Relaxed structures from a DFT study of gaseous Ru(CO)4(PH3); name: tetracarbonyl(phosphine)ruthenium

They can include metastable forms and fragments. An ion may have rearranged or come apart. Learned potentials proposed many of the starting structures.

The neutral form of Ru(CO)4(PH3) (4 C, 3 H, 4 O, 1 P and 1 Ru atoms, singlet), relaxed in ωB97X-D3(BJ):
13
pbc="F F F"
Ru -0.117 0.111 -0.504
C 1.166 1.06 -1.599
O 1.902 1.622 -2.273
C -1.859 -0.504 -1.068
O -2.885 -0.857 -1.435
C -0.886 1.796 0.065
O -1.334 2.781 0.425
C 0.661 -1.58 -1.046
O 1.121 -2.581 -1.342
P 0.443 -0.35 1.689
H 1.689 0.027 2.239
H -0.364 0.166 2.724
H 0.464 -1.692 2.125

The cation of Ru(CO)4(PH3) (4 C, 3 H, 4 O, 1 P and 1 Ru atoms, charge +1, doublet), relaxed in ωB97X-D3(BJ):
13
pbc="F F F"
Ru -0.19 0.151 -0.716
C 1.503 1.09 -1.14
O 2.476 1.62 -1.353
C -1.959 -0.731 -0.574
O -2.961 -1.24 -0.469
C -1.04 1.891 -0.292
O -1.519 2.877 -0.026
C 0.577 -1.531 -1.43
O 1.019 -2.496 -1.813
P 0.402 -0.31 1.494
H 1.715 -0.008 1.894
H -0.329 0.334 2.507
H 0.305 -1.647 1.919

The anion of Ru(CO)4(PH3) (4 C, 3 H, 4 O, 1 P and 1 Ru atoms, charge -1, doublet), relaxed in ωB97X-D3(BJ):
13
pbc="F F F"
Ru -0.065 -0.014 -0.473
C 1.115 1.04 -1.525
O 1.788 1.669 -2.23
C -1.836 -0.301 -1.098
O -2.891 -0.46 -1.552
C -0.776 1.824 0.35
O -1.273 2.809 -0.077
C 0.609 -1.689 -1.068
O 1.015 -2.703 -1.452
P 0.46 -0.458 1.745
H 1.332 0.401 2.465
H -0.551 -0.453 2.741
H 1.072 -1.667 2.174
